Relaxed structures: Pa-3 MgTe2(110) on F-43m CdS(110)

1 cell of MgTe2(110) on 3 of CdS(110), with [001] along [1-1-2]; the film is strained by +1.9% and +1.9% in the plane and −1.0% along its normal. The learned potential PET-MAD placed the film on the substrate, for up to three pairs of terminations. DFT then relaxed up to 6 Å on each side of the interface, with the rest of the substrate held and the rest of the film rigid, and the same atoms of each slab alone.

The interface (33 Cd, 18 Mg, 33 S and 36 Te atoms), relaxed in r2SCAN+rVV10:
120
Lattice="4.1451 5.862 0 -8.2902 5.862 0 0 0 57.6" pbc="T T F"
S -2.065 1.59 6.828
S -6.21 7.452 6.828
S -2.065 7.452 6.828
Cd 0.007 0.443 7.477
Cd -4.138 6.305 7.477
Cd 0.007 6.305 7.477
Cd -2.067 2.965 8.925
Cd 2.078 2.965 8.925
Cd -2.067 8.827 8.925
S -4.14 4.418 9.094
S 0.005 4.418 9.094
S -4.14 10.28 9.094
S -2.069 1.511 11.066
S -6.214 7.373 11.066
S -2.069 7.373 11.066
Cd 0.003 0.048 11.16
Cd -4.142 5.91 11.16
Cd 0.003 5.91 11.16
Cd -2.072 2.931 13.17
Cd 2.072 2.931 13.17
S -4.145 4.396 13.17
S 0 4.397 13.17
Cd -2.072 8.793 13.17
S -4.145 10.258 13.17
Cd 0 0 15.242
S -2.073 1.466 15.242
Cd -4.145 5.862 15.242
Cd 0 5.862 15.242
S -6.218 7.327 15.242
S -2.073 7.328 15.242
Cd -2.072 2.931 17.315
Cd 2.072 2.931 17.315
S -4.145 4.396 17.315
S 0 4.397 17.315
Cd -2.072 8.793 17.315
S -4.145 10.258 17.315
Cd 0 0 19.388
S -2.073 1.466 19.388
Cd -4.145 5.862 19.388
Cd 0 5.862 19.388
S -6.218 7.327 19.388
S -2.073 7.328 19.388
Cd -2.072 2.931 21.46
Cd 2.072 2.931 21.46
S -4.145 4.396 21.46
S 0 4.397 21.46
Cd -2.072 8.793 21.46
S -4.145 10.258 21.46
Cd 0.008 0.053 23.521
Cd -4.068 5.847 23.528
Cd -0.09 5.898 23.483
S -6.151 7.293 23.452
S 2.012 7.292 23.542
S -2.091 7.429 23.598
S -0.118 4.084 25.273
Cd -6.043 8.986 25.315
S -4.096 4.45 25.631
Cd -2.081 8.938 25.687
S -4.077 10.507 25.72
Cd -2.249 2.698 25.775
Cd -0.163 5.541 27.224
S -6.187 7.399 27.351
Cd -4.049 5.982 27.664
S -1.96 7.379 27.675
S 1.673 7.183 27.889
Cd -0.177 0.163 28.04
Te 2.063 3.56 28.732
Mg -0.382 7.35 29.679
Te -1.119 4.201 29.758
Te -3.943 4.33 29.942
Te -7.331 6.37 30.772
Mg -4.435 9.832 30.838
Te -2.897 7.657 31.363
Mg -0.603 2.499 32.255
Te 1.024 6.923 32.305
Mg -4.807 5.586 32.401
Te 1.736 4.258 32.613
Te -2.168 9.167 33.567
Te -2.217 4.728 33.693
Te 0.1 1.174 34.858
Te -5.411 7.067 34.855
Mg -0.586 7.052 34.861
Mg -4.729 9.985 34.856
Te -3.122 3.466 35.984
Te 1.017 4.932 36.197
Mg -0.585 2.653 37.321
Mg -4.735 5.584 37.323
Te -2.211 7.204 37.321
Te -3.111 9.831 37.322
Te 1.954 6.237 38.449
Te -6.337 7.705 38.66
Te -4.045 4.105 39.786
Te -1.266 4.136 39.784
Mg -0.584 7.054 39.785
Mg -4.731 9.983 39.789
Te -7.267 6.397 40.912
Te -3.128 7.863 41.126
Te 1.934 4.273 42.25
Mg -4.73 5.584 42.249
Mg -0.59 2.652 42.252
Te 1.034 6.9 42.251
Te -2.192 9.168 43.378
Te -2.192 4.774 43.589
Te 0.1 1.174 44.715
Te -5.411 7.067 44.712
Mg -0.586 7.052 44.718
Mg -4.729 9.985 44.713
Te -3.098 3.485 45.868
Te 1.035 4.955 45.983
Te -3.06 9.813 47.042
Te -2.292 7.158 47.122
Mg -0.509 2.784 47.225
Mg -4.731 5.52 47.287
Te 2.108 6.229 48.236
Te -6.356 7.567 48.733
Mg -0.398 7.063 49.159
Mg -4.703 9.991 49.29
Te -4.006 4.007 49.721
Te -1.22 4.273 49.651
Te -7.552 6.138 50.815

The strained slab of Pa-3 MgTe2(110) alone (18 Mg and 36 Te atoms), relaxed in r2SCAN+rVV10:
54
Lattice="4.1451 5.862 0 -8.2902 5.862 0 0 0 35.84" pbc="T T F"
Te -6.117 7.989 6.873
Te -4.081 4.011 8.019
Te -1.294 4.245 7.955
Mg -4.774 9.979 8.376
Mg -0.751 7.061 8.521
Te -7.26 6.551 8.971
Te -3.261 7.897 9.453
Mg -0.589 2.75 10.409
Mg -4.799 5.478 10.459
Te 1.114 6.964 10.584
Te 1.898 4.314 10.652
Te -2.211 9.168 11.701
Te -2.21 4.778 11.841
Te 0.1 1.198 12.993
Te -5.411 7.09 12.99
Mg -0.585 7.076 12.996
Mg -4.729 10.009 12.991
Te -3.122 3.489 14.119
Te 1.018 4.955 14.333
Mg -0.585 2.676 15.456
Mg -4.735 5.607 15.458
Te -2.211 7.227 15.456
Te -3.111 9.854 15.458
Te 1.954 6.261 16.585
Te -6.337 7.729 16.795
Te -4.045 4.129 17.922
Te -1.266 4.159 17.919
Mg -0.584 7.078 17.92
Mg -4.73 10.007 17.925
Te -7.267 6.42 19.048
Te -3.127 7.886 19.261
Mg -0.59 2.676 20.387
Te 1.934 4.296 20.385
Mg -4.73 5.607 20.385
Te 1.034 6.923 20.386
Te -2.191 9.191 21.513
Te -2.192 4.798 21.724
Te -5.411 7.09 22.848
Mg -4.729 10.009 22.849
Te 0.1 1.198 22.85
Mg -0.585 7.076 22.853
Te -3.098 3.508 24.003
Te 1.036 4.979 24.119
Te -3.06 9.836 25.177
Te -2.292 7.182 25.257
Mg -0.508 2.807 25.36
Mg -4.73 5.544 25.422
Te 2.109 6.253 26.372
Te -6.356 7.59 26.868
Mg -0.398 7.086 27.295
Mg -4.703 10.014 27.426
Te -1.22 4.296 27.786
Te -4.006 4.031 27.857
Te -7.551 6.161 28.95
